Relaxed structures from a DFT study of these cases:
- an O vacancy with added H near the interface of amorphous HfO2 on amorphous InGaZnO4
- an O vacancy near the interface of amorphous HfO2 on amorphous InGaZnO4

They can include metastable forms and reference structures, such as a clean host or a free molecule. Learned potentials proposed many of the starting structures, and made any amorphous part.

A periodic cell (Ga20HHf40In20O159Zn20, charge +1), relaxed in HSE06:
260
Lattice="11 0 0 0 11 0 0 0 26.3517" pbc="T T T"
O 7.941 1.074 0.049
O 6.068 8.434 0.09
In 1.712 9.355 0.241
O 4.333 5.755 0.431
O 5.192 0.129 0.523
Ga 0.844 4.342 0.733
O 3.429 8.318 0.676
In 9.612 2.103 0.937
O 10.386 5.619 0.853
Zn 5.233 2.06 1.046
O 0.193 7.989 1.134
O 7.673 9.798 1.509
Zn 6.971 7.489 1.568
O 7.189 5.428 1.653
In 4.857 9.591 1.835
In 1.911 1.059 1.946
In 9.711 9.553 1.889
O 0.768 10.306 1.883
O 0.738 2.833 1.986
O 1.823 5.371 2.016
Zn 7.279 0.609 2.074
Ga 9.004 5.515 2.194
In 3.61 6.639 2.174
O 3.653 2.195 2.253
O 8.766 7.449 2.32
O 6.613 2.434 2.425
Ga 0.647 6.798 2.487
O 9.24 3.679 2.621
O 9.271 0.861 2.661
O 5.339 7.758 2.756
Zn 6.193 4.25 2.893
O 3.24 10.474 2.853
Zn 3.003 3.834 2.954
O 1.997 7.838 3.143
O 5.88 10.852 3.429
O 4.535 4.984 3.507
O 10.453 5.939 3.626
Ga 1.684 9.639 3.588
Zn 4.283 0.968 3.737
In 0.119 3.878 3.781
Zn 8.172 2.479 3.866
O 10.273 9.296 3.945
O 1.248 0.622 4.103
O 7.606 5.966 4.519
In 9.069 7.602 4.515
In 10.212 0.381 4.587
O 2.009 4.027 4.616
In 5.755 7.114 4.692
Ga 6.842 10.358 4.889
O 7.221 8.608 5.003
O 10.2 2.65 5.145
O 6.819 3.229 5.117
O 3.68 6.872 5.074
O 8.195 0.643 5.234
O 3.784 1.739 5.433
O 2.092 9.471 5.458
In 3.577 4.874 5.65
Ga 7.241 4.813 5.907
In 2.048 0.655 6.089
Zn 5.481 2.147 6.122
Ga 3.036 8.096 6.232
O 6.032 0.103 6.394
O 5.597 5.565 6.361
O 9.924 7.531 6.436
O 10.995 10.802 6.486
Zn 0.379 8.843 6.703
O 4.749 8.57 6.84
Ga 10.632 3.083 6.888
Ga 7.812 1.001 7.078
O 0.133 4.794 7.286
O 8.36 4.912 7.352
O 1.808 7.493 7.434
Ga 9.803 6.083 7.521
O 1.038 1.996 7.564
Ga 4.916 10.235 7.575
O 9.225 2.185 7.728
O 3.18 4.469 7.705
Zn 5.638 7.034 7.685
O 3.194 10.862 7.75
O 6.524 2.223 7.802
O 8.529 10.637 8.074
Zn 1.674 5.726 8.211
In 10.468 0.46 8.431
O 7.281 7.328 8.613
Zn 2.229 2.791 8.811
O 0.679 9.621 8.785
In 7.791 3.516 8.934
O 4.599 6.538 9.247
O 10.506 6.593 9.233
In 7.671 9.221 9.23
O 5.786 10.539 9.168
Ga 4.292 4.64 9.311
Ga 2.413 10.128 9.266
Zn 5.647 1.563 9.544
O 4.023 2.754 9.591
O 6.143 4.547 9.915
Ga 0.058 8.279 9.884
O 3.686 8.992 9.969
O 9.382 4.031 10.094
O 2.521 5.55 10.159
O 2.091 0.457 10.425
O 10.194 1.006 10.395
O 9.416 8.869 10.394
In 6.442 6.605 10.487
O 7.35 2.111 10.555
Ga 3.304 7.233 10.555
O 1.496 3.133 10.709
Ga 9.74 5.699 10.714
O 1.482 7.973 11.032
O 6.572 8.755 11.008
Ga 5.041 9.854 10.969
O 4.922 0.777 11.343
In 10.549 2.894 11.377
In 3.141 1.966 11.513
O 8.274 6.411 11.489
Zn 0.621 0.188 11.643
In 8.321 0.454 11.568
Ga 1.886 4.765 11.809
O 10.996 5.052 11.882
O 4.685 6.75 11.922
H 5.566 0.954 12.107
Zn 6.775 3.162 12.052
O 3.561 3.943 12.198
In 8.794 8.387 12.346
O 10.937 9.668 12.579
O 4.464 9.561 12.706
Ga 4.588 5.213 12.95
Ga 1.002 8.106 12.872
O 6.666 1.397 13.046
O 10.506 1.522 12.954
O 2.253 1.003 13.168
O 2.03 6.328 13.177
O 6.293 4.507 13.276
O 10.402 7.246 13.29
Zn 5.614 8.269 13.442
O 1.099 3.748 13.677
O 7.407 7.797 13.73
Zn 3.138 10.327 13.807
Zn 9.932 10.74 13.828
Zn 7.811 5.939 13.958
O 9.238 4.603 14.056
Hf 0.08 5.504 14.108
O 1.968 8.651 14.383
Hf 0.997 1.973 14.496
O 4.299 5.414 14.765
Hf 6.746 1.11 14.968
O 8.482 0.078 15.108
Hf 3.017 7.051 15.141
O 4.786 8.08 15.248
O 0.28 0.002 15.306
O 4.957 2.209 15.384
Hf 5.747 4.117 15.531
O 7.471 2.833 15.619
O 10.292 2.441 15.681
O 1.603 5.705 15.713
O 3.001 10.719 15.668
O 7.227 5.433 15.896
O 10.137 5.92 15.968
O 5.664 10.736 15.987
O 2.226 2.284 16.125
Hf 9.07 4.136 16.125
Hf 9.751 0.685 16.604
Hf 1.457 9.809 16.651
Hf 4.068 1.024 16.785
Hf 5.852 8.844 16.793
O 2.434 7.931 17.003
O 7.535 7.907 16.981
O 10.831 8.286 17.035
Hf 0.591 6.4 17.327
O 5.383 4.308 17.44
O 10.905 4.165 17.548
Hf 1.769 3.353 17.756
O 0.124 10.839 17.839
O 5.05 7.327 17.905
O 8.611 10.357 17.93
O 8.318 4.469 17.994
O 5.714 1.377 18.123
Hf 6.784 5.979 18.083
Hf 9.158 8.462 18.146
O 2.778 10.593 18.12
O 9.316 1.837 18.216
O 3.44 2.338 18.422
O 2.089 5.254 18.53
O 5.352 9.751 18.654
O 0.976 2.161 19.065
Hf 3.65 8.471 19.059
Hf 5.25 3.216 19.208
Hf 9.829 3.574 19.219
O 10.569 6.274 19.187
O 8.09 7.076 19.27
Hf 9.847 0.286 19.57
O 5.872 5.233 19.738
O 1.725 7.849 19.658
Hf 6.184 0.272 19.821
Hf 2.542 0.846 19.834
O 10.085 9.096 19.856
O 6.835 2.454 20.236
Hf 1.325 5.848 20.331
O 4.532 1.25 20.5
O 8.689 4.632 20.501
O 0.658 0.123 20.644
O 3.027 9.915 20.592
O 8.095 10.897 20.573
O 9.736 2.041 20.714
O 0.322 4.147 20.731
O 4.314 7.589 20.685
O 4.189 3.811 20.835
Hf 9.23 6.523 20.914
Hf 0.823 9.109 21.066
O 2.284 2.06 21.508
Hf 4.674 5.7 21.588
O 5.986 9.969 21.57
O 0.134 7.048 21.691
Hf 7.517 3.582 21.767
Hf 0.372 2.318 21.864
O 2.524 5.931 21.93
O 7.991 7.8 21.859
O 6.504 5.244 22.303
Hf 4.191 9.241 22.327
Hf 7.936 9.75 22.325
Hf 4.13 2.36 22.402
O 10.116 9.586 22.517
O 2.106 8.664 22.611
O 8.913 5.568 22.829
O 3.998 0.24 22.907
O 6.182 2.445 22.933
O 5.092 7.425 23.124
O 8.778 2.868 23.188
O 4.146 4.317 23.237
O 0.584 0.87 23.44
Hf 1.545 6.931 23.432
O 0.423 3.44 23.535
Hf 7.244 6.752 23.581
O 8.526 0.137 23.934
O 7.297 8.793 24.074
Hf 9.695 4.421 24.332
Hf 10.411 10.435 24.342
O 3.284 2.153 24.368
Hf 7.397 1.958 24.542
O 3.971 9.293 24.537
O 6.135 0.331 24.622
O 0.083 6.043 24.558
O 2.948 6.359 24.688
Hf 4.14 0.264 24.928
O 5.897 5.886 24.912
O 0.626 8.654 24.884
Hf 1.197 2.077 25.003
Hf 3.969 4.367 25.204
O 8.516 6.401 25.218
Hf 4.573 7.439 25.333
O 8.187 3.641 25.487
O 5.517 3.14 25.822
Hf 10.172 7.303 25.843
Hf 7.303 10.024 25.779
O 10.823 0.781 25.905
O 10.703 3.321 25.936
O 9.317 9.271 25.863
O 2.212 3.727 26.008
O 2.39 0.406 26.15
Zn 6.803 4.774 26.233

A periodic cell (Ga20HHf40In20O159Zn20, net moment 1 μB), relaxed in HSE06:
260
Lattice="11 0 0 0 11 0 0 0 26.3517" pbc="T T T"
O 7.861 1.076 0.058
O 6.043 8.431 0.106
In 1.706 9.342 0.237
O 4.349 5.747 0.434
O 5.167 0.114 0.474
Ga 0.867 4.356 0.723
O 3.423 8.309 0.666
In 9.523 2.172 0.89
O 10.388 5.63 0.889
Zn 5.238 2.047 1.009
O 0.19 8.002 1.123
O 7.649 9.805 1.518
Zn 6.978 7.522 1.588
O 7.187 5.448 1.68
In 4.84 9.596 1.816
In 1.89 1.068 1.921
In 9.702 9.59 1.866
O 0.756 10.321 1.858
O 0.785 2.878 2.001
O 1.843 5.402 1.976
Zn 7.276 0.62 2.074
O 3.656 2.18 2.207
Ga 8.998 5.535 2.232
In 3.626 6.641 2.192
O 8.787 7.477 2.301
O 6.614 2.449 2.387
Ga 0.644 6.796 2.46
O 9.268 0.888 2.634
O 9.237 3.689 2.637
O 5.347 7.778 2.767
O 3.218 10.475 2.829
Zn 2.958 3.811 2.896
Zn 6.186 4.251 2.9
O 1.98 7.852 3.118
O 5.864 10.874 3.403
O 4.504 4.943 3.47
O 10.463 5.953 3.63
Ga 1.649 9.644 3.568
Zn 4.253 0.968 3.716
In 0.115 3.882 3.792
Zn 8.154 2.489 3.859
O 10.299 9.333 3.923
O 1.24 0.642 4.09
O 7.654 6.02 4.492
In 9.111 7.637 4.502
In 10.213 0.409 4.587
O 2.009 4.043 4.581
In 5.789 7.219 4.725
Ga 6.856 10.411 4.851
O 3.686 6.901 4.975
O 7.282 8.675 4.971
O 6.787 3.298 5.072
O 8.197 0.703 5.217
O 10.219 2.659 5.176
O 3.776 1.728 5.416
O 2.083 9.478 5.427
In 3.627 4.9 5.544
Ga 7.268 4.869 5.874
In 2.043 0.652 6.078
Zn 5.469 2.175 6.105
Ga 3.031 8.09 6.165
O 6.031 0.128 6.347
O 5.652 5.676 6.304
O 9.949 7.544 6.423
O 0 10.797 6.493
O 4.772 8.562 6.729
Zn 0.394 8.851 6.726
Ga 10.639 3.088 6.925
Ga 7.804 1.002 7.086
O 0.138 4.804 7.301
O 8.377 4.935 7.334
O 1.831 7.514 7.412
Ga 9.819 6.107 7.515
Ga 4.93 10.214 7.508
O 1.015 1.965 7.601
O 3.28 4.569 7.561
Zn 5.629 7.063 7.702
O 3.187 10.802 7.71
O 6.52 2.233 7.765
O 9.223 2.19 7.757
O 8.547 10.614 8.04
Zn 1.741 5.688 8.103
In 10.445 0.457 8.45
O 7.252 7.398 8.661
In 7.762 3.561 8.921
O 0.656 9.628 8.86
Zn 2.143 2.396 9.053
O 5.795 10.48 9.079
Ga 4.258 4.639 9.192
O 4.522 6.595 9.215
O 10.431 6.644 9.235
In 7.643 9.284 9.319
Ga 2.434 10.098 9.253
Zn 5.604 1.497 9.5
O 3.982 2.763 9.541
O 6.102 4.633 9.74
Ga 0.027 8.29 9.978
O 9.383 4.001 10.132
O 2.504 5.471 10.115
O 3.661 9.026 10.071
O 2.119 0.57 10.274
O 10.142 1.004 10.479
O 7.271 2.181 10.47
In 6.388 6.632 10.473
Ga 3.25 7.215 10.525
O 9.399 8.86 10.551
Ga 9.737 5.697 10.688
O 1.419 2.964 10.837
O 1.471 7.881 11.055
O 6.531 8.774 11.116
Ga 5.003 9.913 11.114
In 8.209 0.445 11.309
O 5.04 0.762 11.286
In 3.353 1.885 11.545
O 8.231 6.308 11.506
Zn 0.718 0.312 11.592
In 10.44 2.924 11.553
Ga 1.861 4.583 11.687
O 0.038 5.13 11.86
O 4.643 6.725 11.88
Zn 6.675 2.924 12.106
O 3.578 3.917 12.146
In 8.687 8.264 12.472
O 0.314 9.818 12.633
O 4.37 9.491 12.816
Ga 4.574 5.202 12.881
Ga 1.07 8.177 12.947
H 8.67 10.097 12.884
O 7.427 1.385 13.064
O 10.717 1.545 13.074
O 2.543 0.986 13.242
O 6.224 4.371 13.225
O 10.422 7.326 13.309
O 2.031 6.546 13.385
Zn 5.541 8.179 13.476
O 1.259 3.849 13.551
Zn 7.823 5.67 13.691
O 7.257 7.505 13.727
Zn 10.19 10.699 13.905
O 9.376 4.514 14.022
Hf 0.158 5.553 14.094
Zn 3.225 10.288 14.094
Hf 1.316 2.068 14.421
O 4.269 5.481 14.695
O 1.843 8.745 14.689
Hf 7.17 1.04 14.966
Hf 2.946 7.061 15.248
O 5.456 2.272 15.259
O 4.699 8.113 15.312
O 8.809 10.908 15.314
O 0.52 0.241 15.441
Hf 5.623 4.255 15.504
O 7.298 5.21 15.709
O 1.63 5.584 15.833
O 5.869 10.768 15.834
O 8.291 2.402 15.868
O 2.727 2.496 15.878
O 10.997 2.747 15.909
O 10.199 6.005 15.904
O 3.164 10.681 16.004
Hf 9.146 4.288 16.179
Hf 9.906 1.122 16.548
Hf 4.321 1.189 16.625
Hf 1.278 9.713 16.684
Hf 5.764 8.94 16.812
O 7.467 8.002 16.959
O 2.353 7.831 17.117
O 10.759 8.242 17.136
O 5.331 4.349 17.419
Hf 0.562 6.393 17.426
Hf 1.68 3.33 17.479
O 10.826 4.317 17.646
O 10.428 10.595 17.781
O 5.774 1.47 18.049
O 8.273 4.624 17.988
O 5.035 7.382 17.964
Hf 9.006 8.737 18.147
Hf 6.732 6.082 18.21
O 9.298 1.942 18.305
O 3.401 2.275 18.285
O 2.197 10.275 18.337
O 5.016 9.921 18.513
O 7.907 10.386 18.537
O 2.052 5.124 18.555
O 0.968 1.985 18.693
Hf 3.483 8.493 19.036
Hf 5.164 3.202 19.183
O 8.1 7.188 19.238
Hf 9.78 3.74 19.3
O 10.556 6.136 19.317
Hf 9.647 0.387 19.641
Hf 6.265 0.244 19.738
Hf 2.488 0.83 19.717
O 1.625 7.77 19.698
O 5.827 5.281 19.766
O 9.956 9.02 19.956
O 6.79 2.491 20.177
O 4.505 1.268 20.379
Hf 1.338 5.758 20.366
O 0.5 0.172 20.623
O 8.611 4.749 20.558
O 2.943 9.918 20.618
O 0.365 4.037 20.732
O 4.218 7.6 20.679
O 9.667 2.17 20.759
O 4.127 3.827 20.811
O 8.065 0.156 20.899
Hf 9.231 6.652 20.933
Hf 0.759 9.121 21.052
O 2.229 2.008 21.401
O 5.952 9.918 21.438
Hf 4.64 5.721 21.616
Hf 7.47 3.549 21.746
O 0.128 7.035 21.747
Hf 0.337 2.243 21.879
O 7.902 7.829 21.871
O 2.506 5.922 21.981
Hf 4.085 2.329 22.331
O 6.484 5.217 22.316
Hf 4.155 9.223 22.26
Hf 7.874 9.781 22.386
O 2.053 8.683 22.608
O 10.049 9.566 22.569
O 4.002 0.225 22.845
O 6.118 2.426 22.89
O 8.933 5.653 22.872
O 5.067 7.397 23.096
O 4.121 4.294 23.223
O 8.664 2.919 23.253
Hf 1.512 6.957 23.447
O 0.577 0.829 23.459
O 0.361 3.399 23.531
Hf 7.23 6.74 23.57
O 8.485 0.125 24.008
O 7.232 8.778 24.111
O 3.23 2.114 24.299
Hf 9.669 4.429 24.349
Hf 10.371 10.428 24.373
O 3.942 9.277 24.504
O 6.096 0.323 24.578
Hf 7.28 2.007 24.582
O 0.072 6.035 24.598
O 2.939 6.356 24.696
Hf 4.101 0.247 24.873
O 5.872 5.865 24.898
O 0.595 8.647 24.896
Hf 1.176 2.072 25.007
Hf 3.982 4.378 25.185
O 8.476 6.364 25.266
Hf 4.561 7.442 25.324
O 8.223 3.612 25.608
O 5.545 3.095 25.74
Hf 7.262 10.042 25.785
O 10.769 0.818 25.918
O 10.724 3.355 25.944
Hf 10.142 7.292 25.869
O 9.285 9.262 25.889
O 2.238 3.708 25.998
O 2.358 0.397 26.12
Zn 6.851 4.846 26.235

A periodic cell (Ga20HHf40In20O159Zn20, charge -1), relaxed in HSE06:
260
Lattice="11 0 0 0 11 0 0 0 26.3517" pbc="T T T"
O 7.854 1.08 0.058
O 6.042 8.427 0.106
In 1.711 9.337 0.231
O 4.349 5.749 0.437
O 5.167 0.111 0.465
Ga 0.865 4.357 0.72
O 3.426 8.308 0.666
In 9.521 2.175 0.889
O 10.382 5.625 0.888
Zn 5.248 2.045 1.011
O 0.195 7.999 1.115
O 7.637 9.805 1.517
Zn 6.979 7.524 1.596
O 7.184 5.444 1.691
In 4.843 9.597 1.814
O 0.761 10.316 1.845
In 1.887 1.066 1.918
In 9.7 9.604 1.857
O 0.782 2.877 1.994
O 1.843 5.403 1.967
Zn 7.287 0.624 2.081
O 3.656 2.176 2.195
Ga 8.995 5.533 2.236
In 3.63 6.639 2.205
O 8.794 7.48 2.286
O 6.621 2.448 2.39
Ga 0.643 6.793 2.452
O 9.29 0.856 2.604
O 9.232 3.68 2.64
O 5.35 7.783 2.77
O 3.217 10.474 2.821
Zn 2.958 3.805 2.886
Zn 6.197 4.249 2.935
O 1.977 7.85 3.105
O 5.857 10.878 3.39
O 4.497 4.935 3.462
O 10.46 5.949 3.621
Ga 1.644 9.641 3.56
Zn 4.249 0.968 3.712
In 0.116 3.88 3.791
Zn 8.153 2.5 3.887
O 10.31 9.334 3.909
O 1.238 0.647 4.075
O 7.653 6.04 4.483
In 9.116 7.644 4.494
In 10.212 0.407 4.581
O 2.009 4.048 4.564
In 5.787 7.26 4.745
Ga 6.855 10.429 4.84
O 3.679 6.907 4.945
O 7.299 8.7 4.94
O 6.759 3.341 5.053
O 8.185 0.739 5.179
O 10.213 2.648 5.162
O 3.773 1.739 5.402
O 2.086 9.477 5.408
In 3.627 4.913 5.531
Ga 7.26 4.901 5.873
In 2.043 0.655 6.067
Zn 5.459 2.188 6.112
Ga 3.034 8.091 6.149
O 6.02 0.141 6.325
O 5.657 5.724 6.307
O 9.966 7.534 6.403
O 0.011 10.79 6.476
O 4.786 8.568 6.682
Zn 0.397 8.846 6.73
Ga 10.641 3.073 6.918
Ga 7.798 0.995 7.078
O 0.151 4.794 7.24
O 8.38 4.953 7.32
O 1.835 7.505 7.389
O 3.279 4.566 7.533
Ga 9.842 6.096 7.496
Ga 4.933 10.213 7.495
O 1.025 1.961 7.579
O 9.217 2.188 7.738
Zn 5.662 7.109 7.727
O 3.175 10.777 7.676
O 6.526 2.238 7.75
O 8.549 10.562 7.936
Zn 1.734 5.678 8.101
In 10.415 0.431 8.426
O 7.258 7.495 8.693
In 7.756 3.584 8.912
O 0.651 9.601 8.86
Zn 2.145 2.37 9.049
O 5.752 10.502 9.073
Ga 4.256 4.65 9.164
O 4.496 6.611 9.187
O 10.487 6.59 9.208
Ga 2.431 10.091 9.23
In 7.677 9.369 9.442
Zn 5.598 1.506 9.509
O 3.986 2.769 9.526
O 6.101 4.691 9.653
Ga 0.063 8.233 9.977
O 9.416 4.011 10.079
O 2.501 5.449 10.091
O 3.645 9.019 10.054
O 2.142 0.562 10.258
O 10.178 1.019 10.423
O 7.218 2.288 10.485
In 6.391 6.648 10.466
Ga 3.256 7.203 10.519
O 9.447 8.695 10.61
Ga 9.736 5.701 10.687
O 1.428 2.946 10.831
O 1.493 7.836 11.068
Ga 4.974 9.904 11.112
In 8.075 0.44 11.222
O 6.441 8.701 11.168
O 5.046 0.753 11.304
Zn 0.675 0.28 11.515
In 3.356 1.874 11.546
In 10.431 2.888 11.493
O 8.218 6.25 11.53
Ga 1.855 4.565 11.666
O 0.037 5.116 11.862
O 4.616 6.691 11.875
O 3.577 3.911 12.135
Zn 6.679 2.926 12.163
In 8.7 8.245 12.532
O 0.442 9.851 12.672
O 4.301 9.462 12.803
Ga 4.547 5.194 12.902
Ga 1.095 8.174 12.956
O 7.459 1.385 13.08
O 10.737 1.547 13.058
H 8.742 9.964 13.126
O 2.604 1.024 13.286
O 6.205 4.369 13.268
O 10.457 7.317 13.331
O 2.047 6.554 13.421
Zn 5.529 8.165 13.406
O 1.281 3.859 13.556
Zn 7.817 5.651 13.666
O 7.228 7.467 13.74
Zn 10.184 10.699 13.877
O 9.372 4.527 14.05
Hf 0.171 5.546 14.102
Zn 3.203 10.29 14.094
Hf 1.314 2.07 14.402
O 4.257 5.468 14.719
O 1.832 8.734 14.744
Hf 7.191 1.047 14.978
O 5.471 2.277 15.272
Hf 2.954 7.059 15.273
O 4.702 8.111 15.297
O 8.818 10.93 15.376
O 0.523 0.244 15.451
Hf 5.63 4.259 15.512
O 7.293 5.232 15.757
O 5.873 10.774 15.834
O 8.303 2.425 15.88
O 2.73 2.491 15.883
O 0.015 2.763 15.914
O 1.642 5.568 15.864
O 10.214 6.015 15.919
O 3.174 10.672 16.015
Hf 9.146 4.308 16.188
Hf 9.925 1.139 16.564
Hf 4.319 1.193 16.617
Hf 1.279 9.713 16.678
Hf 5.758 8.941 16.79
O 7.47 8.023 16.957
O 2.362 7.824 17.147
O 10.764 8.248 17.152
O 5.322 4.347 17.431
Hf 0.569 6.397 17.437
Hf 1.679 3.335 17.466
O 10.825 4.32 17.658
O 10.422 10.601 17.804
O 8.277 4.625 18.012
O 5.038 7.38 17.956
O 5.769 1.467 18.055
Hf 9.007 8.748 18.145
Hf 6.731 6.081 18.199
O 9.292 1.949 18.323
O 3.398 2.277 18.289
O 2.2 10.271 18.342
O 5.021 9.914 18.515
O 2.055 5.122 18.571
O 7.909 10.393 18.562
O 0.966 1.98 18.681
Hf 3.484 8.494 19.029
Hf 5.159 3.202 19.181
O 8.101 7.189 19.23
Hf 9.777 3.75 19.307
O 10.559 6.133 19.33
Hf 9.635 0.396 19.648
Hf 6.258 0.241 19.736
Hf 2.482 0.832 19.707
O 1.626 7.769 19.709
O 5.829 5.284 19.768
O 9.95 8.995 19.971
O 6.787 2.495 20.177
O 4.5 1.268 20.382
Hf 1.339 5.755 20.372
O 0.491 0.173 20.625
O 8.619 4.76 20.579
O 2.938 9.918 20.622
O 0.369 4.033 20.741
O 4.218 7.6 20.679
O 9.659 2.178 20.772
O 4.124 3.83 20.814
O 8.056 0.165 20.916
Hf 9.23 6.672 20.929
Hf 0.76 9.12 21.049
O 2.227 2.006 21.4
O 5.946 9.917 21.442
Hf 4.642 5.724 21.612
Hf 7.466 3.55 21.741
O 0.128 7.037 21.757
Hf 0.335 2.243 21.879
O 7.888 7.834 21.871
O 2.508 5.925 21.988
Hf 4.081 2.329 22.328
O 6.484 5.217 22.319
Hf 4.15 9.222 22.256
Hf 7.868 9.785 22.391
O 2.049 8.685 22.613
O 10.039 9.568 22.575
O 3.998 0.224 22.845
O 6.114 2.427 22.89
O 8.934 5.672 22.886
O 5.065 7.397 23.099
O 4.12 4.294 23.225
O 8.655 2.929 23.258
Hf 1.507 6.96 23.449
O 0.576 0.828 23.46
O 0.355 3.398 23.533
Hf 7.227 6.742 23.572
O 8.482 0.13 24.014
O 7.231 8.78 24.117
O 3.227 2.114 24.297
Hf 9.664 4.434 24.351
Hf 10.367 10.43 24.375
O 3.938 9.276 24.507
O 6.093 0.325 24.572
Hf 7.273 2.013 24.584
O 0.07 6.036 24.606
O 2.936 6.358 24.7
Hf 4.097 0.248 24.87
O 5.868 5.861 24.9
O 0.588 8.649 24.895
Hf 1.174 2.073 25.006
Hf 3.983 4.38 25.185
O 8.465 6.366 25.279
Hf 4.559 7.441 25.328
O 8.22 3.615 25.614
O 5.545 3.091 25.739
Hf 7.254 10.046 25.788
O 10.765 0.822 25.918
O 10.722 3.356 25.942
Hf 10.134 7.294 25.874
O 9.282 9.268 25.896
O 2.237 3.709 25.993
O 2.355 0.397 26.114
Zn 6.851 4.854 26.244
